Relaxed structures from a DFT study of these cases:
- a bilayer of MoSSe (S-Mo-Se from the bottom) on MoSSe (Se-Mo-S from the bottom) in AbA BcB stacking; sites lettered from the bottom, anions in capitals
- a bilayer of MoSSe (S-Mo-Se from the bottom) on MoSSe (Se-Mo-S from the bottom) midway between AbA BcB and AbA CaC stacking; sites lettered from the bottom, anions in capitals

They can include metastable forms, forms that only their symmetry keeps from distorting, and reference structures, such as a clean host or a free molecule. Many lattices were held, and may come from another functional.

A free-standing sheet (1 Mo, 1 S and 1 Se atoms), relaxed in r2SCAN+rVV10 with the lattice free:
3
Lattice="2.802 -1.6178 0 2.802 1.6178 0 0 0 18" pbc="T T F"
S 0 0 7.39
Mo 1.868 0 8.916
Se 0 0 10.61

A free-standing sheet (2 Mo, 2 S and 2 Se atoms), relaxed in r2SCAN+rVV10:
6
Lattice="2.802 -1.6178 0 2.802 1.6178 0 0 0 24" pbc="T T F"
Se 0 0 7.249
Mo 1.868 0 8.943
S 0 0 10.469
S 1.868 0 13.532
Mo 3.736 0 15.057
Se 1.868 0 16.751

A free-standing sheet (2 Mo, 2 S and 2 Se atoms), relaxed in r2SCAN+rVV10 with the layers' lateral shift held:
6
Lattice="2.802 -1.6178 0 2.802 1.6178 0 0 0 24" pbc="T T F"
Se 0 0 7.195
Mo 1.868 0 8.889
S 0 0 10.414
S 2.802 0 13.586
Mo 4.67 0 15.111
Se 2.802 0 16.805

A free-standing sheet (1 Mo, 1 S and 1 Se atoms), relaxed in rev-vdW-DF2 with the lattice free:
3
Lattice="2.7953 -1.6139 0 2.7953 1.6139 0 0 0 18" pbc="T T F"
S 0 0 7.376
Mo 1.864 0 8.913
Se 0 0 10.626

A free-standing sheet (2 Mo, 2 S and 2 Se atoms), relaxed in rev-vdW-DF2:
6
Lattice="2.7953 -1.6139 0 2.7953 1.6139 0 0 0 24" pbc="T T F"
Se 0 0 7.262
Mo 1.864 0 8.974
S 0 0 10.512
S 1.864 0 13.488
Mo 3.727 0 15.025
Se 1.864 0 16.738

A free-standing sheet (2 Mo, 2 S and 2 Se atoms), relaxed in rev-vdW-DF2 with the layers' lateral shift held:
6
Lattice="2.7953 -1.6139 0 2.7953 1.6139 0 0 0 24" pbc="T T F"
Se 0 0 7.203
Mo 1.864 0 8.915
S 0 0 10.453
S 2.796 0 13.547
Mo 4.659 0 15.085
Se 2.795 0 16.797

A free-standing sheet (1 Mo, 1 S and 1 Se atoms), relaxed in LDA with the lattice free:
3
Lattice="2.7553 -1.5908 0 2.7553 1.5908 0 0 0 18" pbc="T T F"
S 0 0 7.391
Mo 1.837 0 8.914
Se 0 0 10.61

A free-standing sheet (2 Mo, 2 S and 2 Se atoms), relaxed in LDA:
6
Lattice="2.7553 -1.5908 0 2.7553 1.5908 0 0 0 24" pbc="T T F"
Se 0 0 7.358
Mo 1.837 0 9.054
S 0 0 10.579
S 1.837 0 13.422
Mo 3.674 0 14.946
Se 1.837 0 16.642

A free-standing sheet (2 Mo, 2 S and 2 Se atoms), relaxed in LDA with the layers' lateral shift held:
6
Lattice="2.7553 -1.5908 0 2.7553 1.5908 0 0 0 24" pbc="T T F"
Se 5.51 0 7.285
Mo 1.837 0 8.982
S 0.001 0 10.506
S 2.756 0 13.494
Mo 4.592 0 15.018
Se 2.755 0 16.715
